Relaxed point defects in BP (F-43m)

Each is one defect in a periodic cell, named by the atoms that it adds and removes. Nearby atoms may have rearranged, and its site needn't be the most stable one. Unless it was free, the lattice is the bulk crystal's, which may come from another functional.

Pt in place of one B atom (B26P27Pt, charge -1), loosely relaxed in r2SCAN:
54
Lattice="-6.8055 0 6.8055 0 6.8055 6.8055 -6.8055 6.8055 0" pbc="T T T"
B -4.531 2.271 2.281
B -6.796 4.544 2.307
B -9.059 6.811 2.304
B -4.536 6.816 2.303
B -6.799 9.084 2.306
P -3.394 3.412 3.415
P -5.662 5.679 3.429
P -7.932 7.949 3.429
B -6.816 2.319 4.509
B -11.296 6.795 4.51
B -9.068 4.543 4.556
B -4.524 4.543 4.571
B -6.797 6.814 4.568
B -9.07 9.085 4.571
P -5.675 3.404 5.68
P -7.935 5.678 5.686
P -3.383 5.692 5.683
P -10.212 7.936 5.682
P -5.658 7.951 5.686
P -7.919 10.224 5.681
B -9.093 2.311 6.805
B -11.307 4.512 6.805
B -6.8 4.543 6.827
B -9.073 6.811 6.828
B -4.522 6.818 6.828
B -11.359 9.063 6.822
B -6.794 9.086 6.828
B -9.042 11.37 6.823
P -7.937 3.4 7.945
P -10.219 5.676 7.944
P -3.375 7.952 7.945
P -5.659 10.229 7.946
P -5.663 5.681 7.951
P -7.932 7.947 7.951
P -10.2 10.216 7.952
P -12.452 7.982 8.075
P -7.949 12.451 8.076
B -9.063 4.553 9.087
B -6.797 6.814 9.096
B -9.065 9.082 9.092
B -11.336 11.351 9.092
P -7.933 5.679 10.224
P -10.213 7.939 10.207
P -5.662 7.949 10.224
P -12.479 10.205 10.207
P -7.922 10.229 10.208
P -10.188 12.494 10.207
B -9.105 6.833 11.315
B -13.584 11.309 11.314
B -11.332 9.085 11.361
P -8.118 8.151 12.325
P -12.282 12.283 12.325
P -10.2 10.217 12.502
Pt -6.798 6.814 13.448

Pt in place of one B atom (B26P27Pt, charge -3), loosely relaxed in r2SCAN:
54
Lattice="-6.8055 0 6.8055 0 6.8055 6.8055 -6.8055 6.8055 0" pbc="T T T"
B -6.805 4.516 2.322
B -9.085 6.804 2.326
P -3.4 3.406 3.401
P -5.664 5.678 3.393
P -7.929 7.95 3.393
B -6.819 2.326 4.52
B -6.797 6.813 4.546
B -9.067 4.543 4.555
B -4.535 4.549 4.553
B -9.068 9.073 4.554
P -5.674 3.408 5.661
P -7.937 5.674 5.676
P -3.368 5.671 5.661
P -10.215 7.933 5.665
P -5.659 7.947 5.668
P -7.939 10.226 5.661
Pt -0.16 6.689 6.701
B -9.077 2.308 6.792
B -6.792 4.551 6.818
B -9.067 6.815 6.817
B -4.51 6.812 6.811
B -11.364 9.061 6.826
B -6.797 9.092 6.812
B -9.1 11.307 6.822
P -7.931 3.401 7.935
P -10.216 5.678 7.933
P -5.653 5.682 7.941
P -3.358 7.946 7.936
P -7.932 7.951 7.942
P -10.232 10.183 7.917
P -5.665 10.24 7.938
P -12.482 7.952 7.976
P -8.091 12.309 8.156
B -9.06 4.553 9.08
B -11.353 6.829 9.074
B -6.799 6.811 9.09
B -13.585 9.077 9.077
B -9.068 9.083 9.091
B -4.541 9.064 9.07
B -11.329 11.349 9.089
P -7.938 5.67 10.22
P -10.204 7.929 10.192
P -5.664 7.948 10.224
P -12.479 10.216 10.194
P -7.914 10.218 10.214
P -10.198 12.507 10.219
B -9.077 6.844 11.325
B -11.331 9.082 11.346
B -13.57 11.323 11.325
B -11.308 13.58 11.332
P -8.07 8.135 12.333
P -12.329 12.338 12.356
P -10.202 10.216 12.491
B -11.318 11.333 13.593

Pt in place of one B atom (B26P27Pt, charge -2, atomic moments summing to 0.7 μB), loosely relaxed in r2SCAN:
54
Lattice="-6.8055 0 6.8055 0 6.8055 6.8055 -6.8055 6.8055 0" pbc="T T T"
B -6.817 4.531 2.297
B -9.074 6.791 2.296
B -4.539 6.823 2.289
B -6.792 9.079 2.292
P -3.403 3.404 3.402
P -5.672 5.674 3.399
P -7.937 7.939 3.4
B -9.075 4.537 4.549
B -4.533 9.078 4.548
B -4.536 4.541 4.554
B -6.803 6.807 4.55
B -9.072 9.073 4.553
P -5.675 3.396 5.67
P -7.94 5.672 5.675
P -3.388 5.677 5.672
P -10.22 7.936 5.672
P -5.666 7.943 5.675
P -7.934 10.217 5.671
B -9.096 2.3 6.797
B -6.805 4.536 6.817
B -9.079 6.806 6.818
B -4.53 6.808 6.818
B -11.34 9.082 6.831
B -6.804 9.078 6.818
B -9.076 11.335 6.831
P -7.939 3.389 7.939
P -10.228 5.673 7.937
P -5.669 5.673 7.946
P -7.94 7.941 7.946
P -3.38 7.941 7.937
P -10.208 10.209 7.933
P -5.67 10.226 7.939
P -12.431 8.001 8.041
P -7.993 12.409 8.058
B -9.066 4.549 9.077
B -6.804 6.807 9.093
B -9.073 9.076 9.089
B -4.543 9.065 9.076
B -11.341 11.343 9.089
P -7.94 5.671 10.225
P -10.217 7.927 10.202
P -5.669 7.943 10.227
P -12.49 10.2 10.204
P -7.923 10.217 10.206
P -10.2 12.494 10.204
B -9.106 6.835 11.319
B -6.832 9.116 11.322
B -13.583 11.305 11.321
B -11.306 13.583 11.32
P -8.112 8.131 12.329
P -12.301 12.292 12.33
P -10.207 10.211 12.495
Pt -6.817 6.796 13.453
B -11.318 11.316 13.602
